Relaxed structures from a DFT study of the aqueous equilibrium [Ta(C4H4O6)(OH)3(H2O)] ⇌ [Ta(C4H3O6)(OH)3]⁻ + H2O + H⁺; ligand, in any protonation state: L-tartrate

They can include metastable forms and fragments. Learned potentials proposed many of the starting structures.

A dissolved species (4 C, 9 H, 10 O and 1 Ta atoms, singlet), relaxed in B3LYP-D4 in a continuum of water:
24
pbc="F F F"
Ta -1.567 -0.136 -1.213
O -0.181 1.476 -1.366
C 1.056 1.301 -1.012
O 1.931 2.158 -1.065
C 1.335 -0.129 -0.51
O 0.153 -0.87 -0.621
C 1.85 -0.11 0.936
O 0.899 0.492 1.807
C 2.142 -1.54 1.402
O 2.922 -2.27 0.825
O 1.489 -1.934 2.485
H 2.126 -0.563 -1.144
H 2.803 0.439 0.962
O -1.435 -0.773 -3.015
O -2.864 1.252 -1.526
O -1.666 0.608 0.938
O -2.684 -1.547 -0.53
H 1.303 1.226 2.295
H 0.918 -1.197 2.793
H -2.017 -0.493 -3.739
H -2.738 2.212 -1.538
H -0.777 0.644 1.373
H -2.082 1.475 1.069
H -2.916 -1.722 0.394

A dissolved species (4 C, 11 H, 11 O and 1 Ta atoms, singlet), relaxed in B3LYP-D4 in a continuum of water:
27
pbc="F F F"
Ta -0.752 -0.613 -0.92
O 0.95 -1.561 -0.042
C 1.299 -1.302 1.179
O 2.273 -1.786 1.749
C 0.353 -0.298 1.843
O -0.743 -0.096 0.995
C 1.086 1.027 2.122
O 1.707 1.598 0.989
C 0.122 2.024 2.78
O -0.545 1.761 3.762
O 0.081 3.223 2.215
H 0.023 -0.71 2.812
H 1.87 0.828 2.871
O 0.517 -1.641 -2.554
O 0.407 0.909 -1.401
O -1.562 -2.378 -0.94
O -2.463 0.335 -0.756
O -1.622 -0.318 -3.039
H 1.2 1.43 0.158
H 0.812 -1.089 -3.298
H 1.324 -2.001 -2.147
H 0.709 3.224 1.459
H 1.049 0.946 -2.123
H -1.176 -3.189 -1.302
H -2.669 0.689 0.122
H -2.492 0.114 -2.974
H -1.76 -1.127 -3.561

A dissolved species (4 C, 7 H, 9 O and 1 Ta atoms, singlet), relaxed in B3LYP-D4 in a continuum of water:
21
pbc="F F F"
Ta 0.243 0.178 1.399
O 1.012 -1.305 0.069
C 0.971 -1.039 -1.207
O 1.348 -1.795 -2.094
C 0.343 0.34 -1.477
O 0.512 1.105 -0.31
C -1.179 0.234 -1.745
O -1.414 -0.376 -2.988
C -1.97 -0.47 -0.627
O -1.549 -0.325 0.609
O -2.977 -1.101 -0.906
H 0.821 0.815 -2.346
H -1.549 1.279 -1.737
O 0.298 -1.245 2.676
O -0.346 1.596 2.461
O 2.333 0.616 1.785
H -2.302 -0.773 -2.963
H 0.564 -2.173 2.58
H -0.582 2.443 2.857
H 2.649 0.686 2.703
H 2.774 1.31 1.263

A dissolved species (4 C, 9 H, 10 O and 1 Ta atoms, singlet), relaxed in B3LYP-D4 in a continuum of water:
24
pbc="F F F"
Ta -0.191 -0.406 1.071
O 0.473 1.53 0.435
C 0.057 1.953 -0.726
O 0.346 3.038 -1.216
C -0.813 0.907 -1.437
O -1.341 0.05 -0.45
C 0.023 0.049 -2.413
O 0.396 0.797 -3.544
C 1.248 -0.586 -1.738
O 1.14 -0.929 -0.494
O 2.263 -0.774 -2.408
H -1.621 1.397 -1.999
H -0.631 -0.798 -2.697
O 0.295 -2.214 1.614
O -0.826 0.518 2.632
O 1.81 -0.027 1.986
O -2.177 -1.392 1.369
H 1.265 0.466 -3.832
H -0.096 -2.638 2.394
H -0.352 1.243 3.069
H 2.042 0.909 2.111
H 1.961 -0.475 2.837
H -2.945 -0.82 1.195
H -2.326 -1.798 2.242

A dissolved species (4 C, 11 H, 11 O and 1 Ta atoms, singlet), relaxed in B3LYP-D4 in a continuum of water:
27
pbc="F F F"
Ta -0.744 -0.639 -0.919
O 1.136 -1.439 -0.319
C 1.577 -1.282 0.891
O 2.664 -1.682 1.298
C 0.579 -0.521 1.766
O -0.616 -0.387 1.049
C 1.146 0.854 2.158
O 1.566 1.645 1.064
C 0.126 1.611 3.021
O -0.402 1.132 4.006
O -0.126 2.853 2.633
H 0.413 -1.093 2.694
H 2.023 0.687 2.806
O 0.557 -1.198 -2.758
O 0.099 1.107 -1.264
O -1.321 -2.467 -1.244
O -2.556 -0.054 -0.457
O -1.779 -0.152 -2.938
H 0.995 1.518 0.269
H 0.391 -0.657 -3.548
H 1.51 -1.148 -2.573
H 0.42 3.039 1.837
H 0.608 1.344 -2.053
H -0.857 -3.101 -1.811
H -2.724 0.074 0.489
H -2.19 0.729 -2.942
H -2.494 -0.776 -3.153

A dissolved species (4 C, 9 H, 10 O and 1 Ta atoms, singlet), relaxed in B3LYP-D4 in a continuum of water:
24
pbc="F F F"
Ta 1.518 -0.624 -0.741
O -3.754 0.367 0.092
C -2.721 -0.21 -0.182
O -2.64 -1.532 -0.205
C -1.417 0.521 -0.534
O -0.434 -0.415 -0.857
C -1.006 1.432 0.631
O -0.901 0.63 1.809
C 0.342 2.108 0.319
O 1.332 1.315 0.031
O 0.455 3.33 0.364
H -1.64 1.166 -1.402
H -1.768 2.211 0.765
O 3.367 -0.391 -0.238
O 1.816 -0.175 -2.586
O 1.532 -2.531 -0.92
O 1.112 -1.088 1.443
H -1.718 -1.77 -0.456
H -0.856 1.204 2.59
H 3.775 0.363 0.212
H 1.094 -0.103 -3.229
H 1.251 -3.251 -0.336
H 0.914 -2.013 1.66
H 0.347 -0.543 1.77

A dissolved species (4 C, 9 H, 10 O and 1 Ta atoms, singlet), relaxed in B3LYP-D4 in a continuum of water:
24
pbc="F F F"
Ta 2.374 -0.785 -0.442
O 1.257 0.803 -1.24
C 0.226 1.397 -0.734
O -0.386 2.317 -1.273
C -0.237 0.898 0.636
O 0.465 -0.298 0.936
C -1.767 0.72 0.699
O -2.43 1.962 0.794
C -2.356 -0.12 -0.444
O -1.792 -1.063 -0.972
O -3.579 0.216 -0.812
H 0.018 1.679 1.369
H -1.993 0.158 1.621
O 3.568 -1.069 -1.706
O 0.726 -1.83 -1.509
O 3.373 0.446 0.687
O 2.523 -2.397 0.634
H -2.083 2.544 0.091
H 0.763 -2.801 -1.488
H -3.859 1.018 -0.32
H -0.2 -1.569 -1.263
H 2.96 0.802 1.49
H 0.525 -0.44 1.895
H 1.9 -2.586 1.352

A dissolved species with 12 outer waters (4 C, 33 H, 22 O and 1 Ta atoms, singlet), relaxed in B3LYP-D4 in a continuum of water:
60
pbc="F F F"
Ta -0.205 -1.038 -0.765
O 1.163 0.642 -0.633
C 2.411 0.413 -0.385
O 3.301 1.264 -0.457
C 2.686 -1.039 0.028
O 1.525 -1.785 -0.207
C 3.089 -1.08 1.514
O 2.1 -0.505 2.345
C 3.333 -2.53 1.946
O 4.113 -3.271 1.382
O 2.628 -2.923 2.996
H 3.528 -1.424 -0.571
H 4.048 -0.548 1.626
O 0.086 -1.331 -2.638
O -1.513 0.412 -1.028
O -0.413 -0.561 1.455
O -1.37 -2.448 -0.417
H 2.443 0.335 2.783
H 2.074 -2.16 3.283
H -0.696 -1.409 -3.258
H -1.255 1.251 -1.482
H 0.485 -0.459 1.874
H -0.938 0.261 1.636
H -2.088 -2.869 0.168
O -3.227 -3.372 1.093
H -3.966 -2.786 0.795
H -2.894 -2.993 1.941
O -2 1.601 1.434
H -2.862 1.629 1.875
H -2.158 1.266 0.523
O 2.12 2.676 -2.827
H 1.161 2.754 -2.638
H 2.517 2.416 -1.975
O -1.841 -2.28 3.202
H -1.315 -1.682 2.627
H -2.283 -1.693 3.834
O -3.79 -0.563 -2.136
H -4.324 0.171 -2.479
H -3.001 -0.138 -1.71
O 2.192 0.053 -3.93
H 1.463 -0.417 -3.473
H 2.162 0.966 -3.57
O -0.67 2.791 -2.161
H -0.496 3.175 -1.272
H -1.294 3.391 -2.597
O 2.803 3.421 1.353
H 1.838 3.46 1.169
H 3.121 2.798 0.668
O -2.125 -1.592 -4.126
H -2.803 -1.24 -3.502
H -2.169 -1.012 -4.902
O -5.142 -1.752 -0.021
H -4.68 -1.307 -0.772
H -5.455 -1.03 0.544
O 0.198 3.052 0.438
H 0.556 2.2 0.104
H -0.573 2.779 0.975
O 3.014 1.687 3.431
H 2.457 1.99 4.164
H 2.928 2.384 2.726

A dissolved species with 12 outer waters (4 C, 33 H, 22 O and 1 Ta atoms, singlet), relaxed in B3LYP-D4 in a continuum of water:
60
pbc="F F F"
Ta 0.625 -0.992 -1.335
O 1.884 0.651 -1.878
C 3.061 0.762 -1.357
O 3.825 1.708 -1.56
C 3.414 -0.403 -0.422
O 2.344 -1.305 -0.439
C 3.689 0.108 1.007
O 2.598 0.834 1.536
C 3.959 -1.099 1.907
O 4.866 -1.883 1.719
O 3.1 -1.254 2.91
H 4.335 -0.882 -0.797
H 4.603 0.723 0.992
O 0.867 -2.2 -2.765
O -0.701 0.138 -2.196
O 0.217 0.433 0.43
O -0.507 -2.146 -0.257
H 2.759 1.826 1.504
H 2.487 -0.484 2.9
H 0.124 -2.516 -3.367
H -0.655 1.112 -2.081
H 1.051 0.592 0.948
H -0.468 0.084 1.058
H -1.011 -1.778 0.521
O -4.147 -0.422 0.815
H -3.917 -0.337 -0.151
H -4.894 -1.037 0.868
O 0.991 -3.364 1.993
H 1.716 -2.764 2.236
H 0.633 -2.998 1.16
O -1.216 -3.057 -4.144
H -1.858 -3.007 -3.39
H -1.532 -2.407 -4.792
O -0.504 2.707 -1.057
H -0.274 2.043 -0.373
H 0.333 3.198 -1.207
O -1.065 -2.714 3.717
H -0.689 -2.368 4.541
H -0.286 -3.001 3.178
O -3.324 2.813 -1.148
H -3.608 2.717 -0.21
H -2.347 2.888 -1.112
O 2.907 3.433 1.389
H 2.341 3.889 2.032
H 2.564 3.698 0.502
O 2.063 3.875 -1.211
H 2.269 4.719 -1.642
H 2.71 3.227 -1.568
O -3.434 0.094 -1.738
H -3.504 1.073 -1.62
H -2.471 -0.033 -1.894
O -1.665 -0.875 1.799
H -1.567 -1.471 2.582
H -2.623 -0.78 1.579
O -2.725 -2.927 -1.858
H -3.283 -2.132 -1.867
H -1.975 -2.69 -1.268
O -4.242 2.269 1.435
H -4.262 1.29 1.315
H -3.584 2.423 2.13

A dissolved species (4 C, 6 H, 9 O and 1 Ta atoms, charge -1, singlet), relaxed in B3LYP-D4 in a continuum of water:
20
pbc="F F F"
Ta -0.827 -1.424 0.474
O 1.131 -1.306 -0.405
C 1.838 -0.241 -0.162
O 2.968 -0.036 -0.598
C 1.075 0.77 0.71
O 0.09 0.057 1.408
C 0.371 1.844 -0.154
O 1.308 2.732 -0.718
C -0.539 1.243 -1.241
O -1.164 0.151 -0.969
O -0.644 1.85 -2.312
H 1.772 1.275 1.398
H -0.307 2.379 0.539
O -0.435 -2.709 1.851
O -2.653 -1.088 1.012
O -1.111 -2.702 -0.946
H 0.97 2.97 -1.6
H -0.085 -2.511 2.733
H -3.218 -0.372 0.684
H -0.539 -2.883 -1.706

A dissolved species (4 C, 8 H, 10 O and 1 Ta atoms, charge -1, singlet), relaxed in B3LYP-D4 in a continuum of water:
23
pbc="F F F"
Ta 0.471 -1.564 0.962
O -1.223 -1.626 -0.407
C -1.278 -0.767 -1.37
O -2.182 -0.69 -2.202
C -0.073 0.194 -1.395
O 0.855 -0.226 -0.436
C -0.532 1.638 -1.129
O -1.225 1.805 0.088
C 0.674 2.586 -1.198
O 1.433 2.64 -2.146
O 0.823 3.373 -0.141
H 0.368 0.163 -2.406
H -1.198 1.938 -1.954
O -0.446 0.009 1.883
O 2.036 -1.319 2.109
O -0.599 -2.822 1.973
O 1.39 -3.007 -0.013
H -0.917 1.158 0.79
H 0.087 3.171 0.481
H -1.006 -0.164 2.654
H 2.057 -0.593 2.749
H -1.532 -3.044 1.843
H 2.017 -2.852 -0.734

A dissolved species (4 C, 8 H, 10 O and 1 Ta atoms, charge -1, singlet), relaxed in B3LYP-D4 in a continuum of water:
23
pbc="F F F"
Ta 0.496 -1.54 0.872
O -1.199 -1.562 -0.498
C -1.248 -0.68 -1.441
O -2.153 -0.574 -2.27
C -0.036 0.273 -1.443
O 0.892 -0.187 -0.5
C -0.483 1.71 -1.128
O -1.176 1.844 0.093
C 0.729 2.652 -1.169
O 1.488 2.731 -2.115
O 0.88 3.409 -0.09
H 0.403 0.27 -2.454
H -1.148 2.041 -1.944
O -0.434 -0.017 1.852
O 2.077 -1.315 2
O -0.596 -2.79 1.888
O 1.384 -2.99 -0.115
H -0.877 1.175 0.776
H 0.143 3.192 0.526
H -1.021 -0.204 2.599
H 2.109 -0.595 2.648
H -1.553 -2.909 1.818
H 1.323 -3.933 0.093

A dissolved species (4 C, 6 H, 9 O and 1 Ta atoms, charge -1, singlet), relaxed in B3LYP-D4 in a continuum of water:
20
pbc="F F F"
Ta 0.734 1.215 0.768
O 0.163 1.108 -1.325
C -0.88 0.392 -1.615
O -1.318 0.212 -2.75
C -1.507 -0.254 -0.368
O -1.096 0.498 0.744
C -1.019 -1.708 -0.163
O -1.563 -2.564 -1.14
C 0.514 -1.839 -0.111
O 1.191 -0.869 0.4
O 1.021 -2.881 -0.538
H -2.604 -0.263 -0.461
H -1.371 -1.994 0.847
O 1.204 0.831 2.608
O 2.475 1.579 0.019
O 0.168 3.034 1.011
H -0.891 -3.246 -1.319
H 0.738 3.818 0.978
H 2.774 1.429 -0.889
H 1.265 1.502 3.305

A dissolved species (4 C, 8 H, 10 O and 1 Ta atoms, charge -1, singlet), relaxed in B3LYP-D4 in a continuum of water:
23
pbc="F F F"
Ta -1.124 0.995 1.218
O -1.704 -1.356 -2.189
C -1.33 -0.827 -1.147
O -1.903 0.203 -0.596
C -0.12 -1.34 -0.348
O -0.017 -0.567 0.819
C 1.17 -1.305 -1.173
O 1.5 0.024 -1.57
C 2.367 -1.908 -0.394
O 2.242 -3.068 0.061
O 3.381 -1.162 -0.31
H -0.319 -2.395 -0.093
H 1.009 -1.931 -2.067
O -2.342 0.156 2.442
O 0.044 1.78 2.536
O -2.286 2.477 0.798
O 0.308 1.998 -0.237
H 2.441 0.112 -1.291
H -2.182 -0.714 2.841
H 0.913 2.179 2.378
H -2.739 2.672 -0.035
H -0.094 2.647 -0.837
H 0.788 1.33 -0.806

A dissolved species (4 C, 6 H, 9 O and 1 Ta atoms, charge -1, singlet), relaxed in B3LYP-D4 in a continuum of water:
20
pbc="F F F"
Ta -0.319 0.429 -1.425
O -2.104 0.122 -0.176
C -1.863 0.158 1.095
O -2.687 -0.064 1.986
C -0.378 0.455 1.378
O 0.074 1.294 0.346
C 0.379 -0.886 1.158
O 0.329 -1.13 -0.22
C 1.832 -0.764 1.625
O 2.157 -0.567 2.781
O 2.728 -0.894 0.657
H -0.224 0.878 2.381
H -0.079 -1.698 1.749
O -0.924 -0.964 -2.627
O -1.323 1.924 -2.162
O 1.365 0.878 -2.244
H -2.141 2.296 -1.803
H 2.054 1.47 -1.908
H 2.217 -1.045 -0.175
H -1.095 -1.893 -2.416

A dissolved species (4 C, 6 H, 9 O and 1 Ta atoms, charge -1, singlet), relaxed in B3LYP-D4 in a continuum of water:
20
pbc="F F F"
Ta 0.791 0.733 1.621
O 0.087 -1.245 1.298
C -0.144 -1.788 0.143
O -0.592 -2.92 -0.016
C 0.144 -0.871 -1.056
O 1.155 0.073 -0.693
C -1.101 -0.059 -1.469
O -2 -0.886 -2.163
C -1.801 0.652 -0.297
O -1.056 1.121 0.643
O -3.026 0.769 -0.333
H 0.469 -1.468 -1.918
H -0.724 0.752 -2.122
O 1.309 2.546 1.111
O 0.273 0.948 3.293
O 2.595 0.004 1.813
H -2.897 -0.589 -1.924
H 2.945 -0.196 2.693
H 2.035 -0.321 -0.814
H 1.536 2.746 0.19

A dissolved species (4 C, 8 H, 10 O and 1 Ta atoms, charge -1, singlet), relaxed in B3LYP-D4 in a continuum of water:
23
pbc="F F F"
Ta -0.708 1.618 -0.648
O 0.028 -2.213 -2.149
C -0.234 -1.215 -1.484
O -0.221 0.002 -1.943
C -0.628 -1.294 0
O -0.939 0.006 0.431
C 0.475 -1.932 0.851
O 1.678 -1.167 0.802
C 0.041 -2.095 2.331
O 0.823 -1.582 3.177
O -1.015 -2.727 2.563
H -1.516 -1.944 0.071
H 0.66 -2.943 0.449
O -2.56 1.808 -1.116
O 0.022 2.676 -2.089
O -0.687 2.902 0.79
O 1.47 1.346 -0.064
H 1.906 -1.051 1.754
H -2.888 2.434 -1.78
H 0.494 2.365 -2.875
H 0.025 3.048 1.43
H 1.654 0.416 0.256
H 2.12 1.543 -0.757

A dissolved species (4 C, 8 H, 10 O and 1 Ta atoms, charge -1, singlet), relaxed in B3LYP-D4 in a continuum of water:
23
pbc="F F F"
Ta 0.136 -1.403 -0.202
O -1.481 -0.276 -1.121
C -1.317 0.998 -1.307
O -2.154 1.745 -1.812
C 0.04 1.481 -0.788
O 0.888 0.367 -0.729
C -0.073 2.072 0.636
O -0.735 3.316 0.622
C -0.744 1.104 1.625
O -0.51 -0.151 1.492
O -1.457 1.586 2.515
H 0.448 2.256 -1.456
H 0.969 2.189 0.991
O 0.328 -2.398 -1.869
O 0.965 -2.445 1.251
O -1.466 -2.463 0.204
O 2.495 -1.543 -0.53
H -1.283 3.344 1.427
H 2.912 -1.97 0.238
H 0.376 -2.792 1.938
H -2.309 -2.128 -0.136
H 2.86 -0.642 -0.57
H 1.113 -2.247 -2.418

A dissolved species (4 C, 6 H, 9 O and 1 Ta atoms, charge -1, singlet), relaxed in B3LYP-D4 in a continuum of water:
20
pbc="F F F"
Ta -0.809 1.013 -1.771
O 0.146 -0.934 -1.761
C 0.007 -1.669 -0.708
O 0.617 -2.719 -0.483
C -0.95 -1.062 0.329
O -1.652 -0.016 -0.257
C -0.127 -0.558 1.543
O 0.441 -1.594 2.312
C 0.943 0.455 1.122
O 0.829 1.208 0.163
O 2.025 0.498 1.871
H -1.625 -1.849 0.707
H -0.822 -0.002 2.194
O -1.389 2.755 -1.07
O -1.966 0.831 -3.102
O 0.811 1.564 -2.743
H 0.831 -2.256 1.711
H -0.975 3.099 -0.264
H 1.981 -0.21 2.549
H 1.684 1.446 -2.34

A dissolved species (4 C, 6 H, 9 O and 1 Ta atoms, charge -1, singlet), relaxed in B3LYP-D4 in a continuum of water:
20
pbc="F F F"
Ta -0.435 1.219 1.065
O -1.74 0.036 -0.164
C -1.392 -1.195 -0.4
O -2.036 -1.986 -1.086
C -0.044 -1.547 0.249
O 0.156 -0.643 1.303
C 1.128 -1.386 -0.749
O 1.105 -2.406 -1.719
C 1.177 0.003 -1.413
O 0.805 1.021 -0.721
O 1.597 0.072 -2.574
H -0.058 -2.587 0.61
H 2.046 -1.452 -0.133
O -1.508 1.23 2.663
O -1.299 2.677 0.142
O 1.088 2.145 1.811
H 1.425 -2.007 -2.549
H -2.118 1.938 2.921
H -1.855 2.63 -0.65
H 1.957 2.237 1.392

A dissolved species (4 C, 8 H, 10 O and 1 Ta atoms, charge -1, singlet), relaxed in B3LYP-D4 in a continuum of water:
23
pbc="F F F"
Ta 0.884 -1.54 0.259
O 0.885 0.015 1.792
C -0.076 0.877 1.801
O -0.19 1.809 2.599
C -1.109 0.645 0.681
O -0.811 -0.568 0.047
C -1.083 1.812 -0.319
O 0.188 2.058 -0.881
C -2.127 1.581 -1.421
O -3.294 1.324 -1.2
O -1.665 1.708 -2.658
H -2.113 0.61 1.136
H -1.407 2.722 0.214
O 1.638 -0.193 -1.058
O 2.689 -1.861 0.908
O 0.108 -2.805 1.559
O 0.709 -2.826 -1.205
H 0.721 1.219 -0.99
H 0.323 -3.699 -1.041
H 2.595 -0.098 -1.168
H -0.709 1.936 -2.594
H 3.218 -1.28 1.473
H 0.625 -3.447 2.066

A dissolved species (4 C, 8 H, 10 O and 1 Ta atoms, charge -1, singlet), relaxed in B3LYP-D4 in a continuum of water:
23
pbc="F F F"
Ta 0.066 1.659 0.588
O 0.197 0.829 -1.349
C 0.537 -0.326 -1.844
O 0.299 -0.644 -3.007
C 1.279 -1.273 -0.886
O 1.587 -2.514 -1.466
C 0.484 -1.436 0.441
O 0.344 -0.2 1.067
C -0.862 -2.159 0.182
O -0.767 -3.291 -0.359
O -1.946 -1.597 0.504
H 2.224 -0.769 -0.624
H 1.077 -2.106 1.087
O 1.907 2.199 0.768
O -2.044 0.962 0.335
O -0.515 2.26 2.328
O -0.464 3.236 -0.408
H 0.808 -3.095 -1.313
H 2.583 1.624 1.159
H -2.079 -0.048 0.47
H -2.728 1.369 0.888
H -1.33 2.029 2.796
H -0.656 3.29 -1.355

A dissolved species (4 C, 8 H, 10 O and 1 Ta atoms, charge -1, singlet), relaxed in B3LYP-D4 in a continuum of water:
23
pbc="F F F"
Ta 0.533 1.016 -1.269
O 1.378 -0.636 -0.258
C 1.244 -1.172 0.921
O 1.7 -2.278 1.2
C 0.495 -0.324 1.963
O 0.337 -0.98 3.195
C -0.865 0.169 1.393
O -0.648 0.961 0.267
C -1.818 -1.027 1.141
O -2.299 -1.211 -0.011
O -2.041 -1.755 2.144
H 1.11 0.576 2.128
H -1.338 0.78 2.18
O 1.671 2.388 -0.537
O -0.81 -0.614 -2.014
O -0.544 2.178 -2.371
O 1.754 0.443 -2.663
H -0.494 -1.502 3.126
H 2.497 2.663 -0.965
H -1.482 -0.842 -1.282
H -1.296 -0.462 -2.839
H -1.392 1.982 -2.796
H 2.309 -0.35 -2.654

A dissolved species (4 C, 8 H, 10 O and 1 Ta atoms, charge -1, singlet), relaxed in B3LYP-D4 in a continuum of water:
23
pbc="F F F"
Ta 0.148 1.6 0.595
O 0.392 0.673 -1.299
C 0.617 -0.546 -1.666
O 0.414 -0.962 -2.809
C 1.19 -1.501 -0.617
O 1.394 -2.781 -1.161
C 0.3 -1.543 0.658
O 0.206 -0.247 1.173
C -1.085 -2.18 0.375
O -2.045 -1.416 0.042
O -1.165 -3.423 0.468
H 2.155 -1.071 -0.294
H 0.811 -2.186 1.391
O 2.003 1.912 1.033
O -1.957 1.11 0.039
O -0.617 2.368 2.186
O -0.041 3.173 -0.527
H 1.065 -2.749 -2.079
H 2.449 2.742 0.804
H -2.038 0.08 0.05
H -2.661 1.469 0.6
H -1.516 2.283 2.535
H -0.018 3.194 -1.495

A dissolved species with 12 outer waters (4 C, 30 H, 21 O and 1 Ta atoms, charge -1, singlet), relaxed in B3LYP-D4 in a continuum of water:
56
pbc="F F F"
Ta -0.375 -1.262 0.99
O 1.585 -1.078 0.102
C 2.165 0.07 0.168
O 3.209 0.354 -0.436
C 1.389 1.091 1.009
O 0.464 0.382 1.788
C 0.602 2.075 0.114
O 1.47 2.986 -0.522
C -0.281 1.367 -0.925
O -0.771 0.22 -0.626
O -0.48 1.947 -2.002
H 2.086 1.668 1.636
H -0.091 2.605 0.796
O 0.03 -2.397 2.444
O -2.201 -0.91 1.476
O -0.571 -2.59 -0.38
H 1.054 3.247 -1.364
H -0.061 -2.179 3.425
H -2.88 -0.371 0.984
H -0.081 -2.644 -1.257
O 3.16 4.512 1.032
H 3.41 5.324 0.567
H 2.49 4.081 0.454
O -0.405 -1.694 4.944
H -0.015 -0.787 4.905
H -1.368 -1.552 4.782
O 0.715 0.782 4.47
H 0.601 0.695 3.492
H 0.169 1.542 4.722
O 4.943 2.342 0.603
H 4.317 1.685 0.232
H 4.389 3.133 0.776
O -3.016 -1.354 4.085
H -2.769 -1.17 3.147
H -3.465 -0.55 4.388
O 0.632 -2.728 -2.718
H 1.411 -2.129 -2.753
H -0.023 -2.311 -3.331
O -2.889 -0.588 -2.231
H -3.061 -1.51 -1.927
H -2.084 -0.32 -1.733
O -1.136 -1.36 -4.356
H -0.505 -0.601 -4.396
H -1.819 -1.074 -3.711
O 0.757 0.665 -4.209
H 1.491 0.177 -3.773
H 0.331 1.166 -3.484
O 2.743 -0.869 -2.929
H 3.055 -0.488 -2.078
H 3.543 -1.086 -3.43
O -4.022 0.497 0.094
H -4.928 0.194 0.262
H -3.807 0.18 -0.814
O -3.134 -3.164 -1.218
H -2.237 -3.049 -0.823
H -3.739 -3.172 -0.461

A dissolved species with 12 outer waters (4 C, 30 H, 21 O and 1 Ta atoms, charge -1, singlet), relaxed in B3LYP-D4 in a continuum of water:
56
pbc="F F F"
Ta 0.492 -0.834 0.73
O 2.523 -0.564 0.089
C 3.052 0.605 0.266
O 4.137 0.953 -0.204
C 2.142 1.551 1.069
O 1.172 0.764 1.701
C 1.416 2.554 0.137
O 2.301 3.532 -0.354
C 0.678 1.847 -1.006
O 0.223 0.673 -0.798
O 0.547 2.45 -2.088
H 2.742 2.121 1.795
H 0.627 3.015 0.762
O 0.698 -1.977 2.25
O -1.413 -0.648 0.923
O 0.587 -2.165 -0.7
H 1.993 3.774 -1.245
H 0.583 -1.632 3.186
H -1.988 -0.089 0.331
H -0.117 -2.877 -0.696
O 2.797 -2.817 -2.203
H 2.439 -3.187 -3.024
H 2.001 -2.596 -1.661
O -1.768 1.043 -3.105
H -1.328 0.166 -3.209
H -1.015 1.633 -2.891
O -0.181 -1.26 -3.372
H 0.561 -0.667 -3.643
H 0.055 -1.535 -2.463
O -2.218 2.725 1.489
H -2.052 2.072 2.2
H -2.43 2.176 0.704
O 1.764 0.612 -4.017
H 1.391 1.315 -3.453
H 2.594 0.328 -3.561
O 0.203 -0.866 4.61
H -0.166 -1.47 5.273
H -0.563 -0.326 4.295
O -2.885 0.974 -0.625
H -3.832 0.789 -0.712
H -2.521 0.997 -1.553
O 4.026 -0.39 -2.778
H 3.63 -1.266 -2.552
H 4.174 0.044 -1.914
O -1.841 0.556 3.373
H -2.714 0.357 3.743
H -1.782 0.024 2.543
O -0.886 -4.277 2.123
H -1.681 -4.096 2.646
H -0.331 -3.469 2.218
O -1.243 -4.117 -0.583
H -1.223 -4.228 0.402
H -2.132 -3.786 -0.783
O -4.419 4.22 2.196
H -3.647 3.657 1.939
H -5.174 3.613 2.198

A dissolved species with 12 outer waters (4 C, 32 H, 22 O and 1 Ta atoms, charge -1, singlet), relaxed in B3LYP-D4 in a continuum of water:
59
pbc="F F F"
Ta 0.214 0.198 0.367
O -1.37 0.189 -1.151
C -1.243 0.946 -2.19
O -2.064 1.036 -3.107
C 0.056 1.772 -2.196
O 0.86 1.367 -1.126
C -0.265 3.273 -2.091
O -1.005 3.616 -0.94
C 1.042 4.076 -2.147
O 1.854 3.978 -3.047
O 1.221 4.912 -1.134
H 0.562 1.6 -3.161
H -0.842 3.567 -2.984
O -0.732 1.86 1.052
O 1.699 0.481 1.596
O -0.914 -0.96 1.4
O 1.043 -1.339 -0.524
H -0.848 2.976 -0.184
H 0.431 4.836 -0.55
H -1.645 1.748 1.41
H 1.528 1.035 2.392
H -1.626 -1.63 1.233
H 1.635 -1.341 -1.317
O 4.115 -2.84 -0.329
H 4.159 -1.977 0.142
H 3.296 -3.259 0.002
O -3.836 -0.39 0
H -3.665 -1.302 0.312
H -2.988 -0.147 -0.435
O 2.919 -1.48 -2.508
H 3.242 -0.562 -2.348
H 3.438 -2.028 -1.876
O 1.435 -3.74 0.528
H 1.251 -2.817 0.195
H 1.457 -3.661 1.494
O -3.269 1.384 2.12
H -3.548 0.713 1.455
H -2.872 0.872 2.853
O 4.179 -0.261 0.765
H 4.865 0.008 1.393
H 3.318 0.005 1.176
O -2.779 -2.84 0.956
H -3.106 -3.229 1.781
H -2.218 -3.543 0.529
O 3.581 1.096 -1.646
H 3.91 0.717 -0.802
H 2.633 1.286 -1.464
O -4.566 -0.222 -2.774
H -3.695 0.2 -2.945
H -4.538 -0.382 -1.809
O 0.497 2.091 3.556
H -0.079 1.39 3.926
H 0.052 2.279 2.699
O -1.095 -4.606 -0.221
H -1.22 -5.538 0.014
H -0.179 -4.382 0.078
O -1.468 0.042 3.917
H -1.605 -0.654 4.577
H -1.209 -0.423 3.087

A dissolved species with 12 outer waters (4 C, 32 H, 22 O and 1 Ta atoms, charge -1, singlet), relaxed in B3LYP-D4 in a continuum of water:
59
pbc="F F F"
Ta 0.917 0.383 0.317
O -0.883 -0.236 -0.737
C -1.421 0.573 -1.592
O -2.458 0.358 -2.222
C -0.633 1.882 -1.762
O 0.558 1.774 -1.038
C -1.474 3.085 -1.282
O -1.964 2.942 0.027
C -0.64 4.356 -1.504
O -0.522 4.826 -2.626
O -0.038 4.925 -0.479
H -0.426 2.019 -2.837
H -2.335 3.18 -1.961
O -0.275 1.443 1.589
O 2.495 1.27 1.091
O 0.538 -1.126 1.532
O 2.054 -0.775 -0.727
H -1.354 2.415 0.599
H -0.078 4.467 0.432
H -0.725 0.977 2.321
H 2.364 2.04 1.666
H -0.146 -1.013 2.233
H 2.738 -1.431 -0.41
O -2.284 -2.513 -0.03
H -1.748 -1.708 -0.22
H -2.953 -2.497 -0.754
O -0.826 -1.665 -4.355
H -0.487 -1.999 -5.199
H -0.199 -2.022 -3.677
O 4.532 -0.38 1.977
H 4.386 -0.537 2.922
H 3.81 0.237 1.707
O 1.532 -3.601 1.394
H 1.482 -4.028 2.263
H 1.142 -2.691 1.514
O -0.259 -4.323 -0.624
H 0.374 -4.178 0.115
H -1.03 -3.752 -0.394
O 0.92 -2.651 -2.497
H 0.491 -3.275 -1.862
H 1.283 -1.938 -1.928
O 2.892 4.59 -0.586
H 1.938 4.788 -0.601
H 3.319 5.458 -0.628
O 0.25 4.031 1.926
H 0.127 3.042 1.914
H 1.199 4.172 2.07
O -3.895 -1.998 -2.208
H -3.416 -1.134 -2.236
H -4.812 -1.77 -1.994
O -3.483 -1.854 2.324
H -3.079 -2.15 1.466
H -3.681 -2.671 2.807
O 3.828 -2.483 0.318
H 3.137 -3.006 0.783
H 4.142 -1.824 0.982
O -1.417 -0.433 3.34
H -2.213 -0.956 3.056
H -1.294 -0.612 4.283
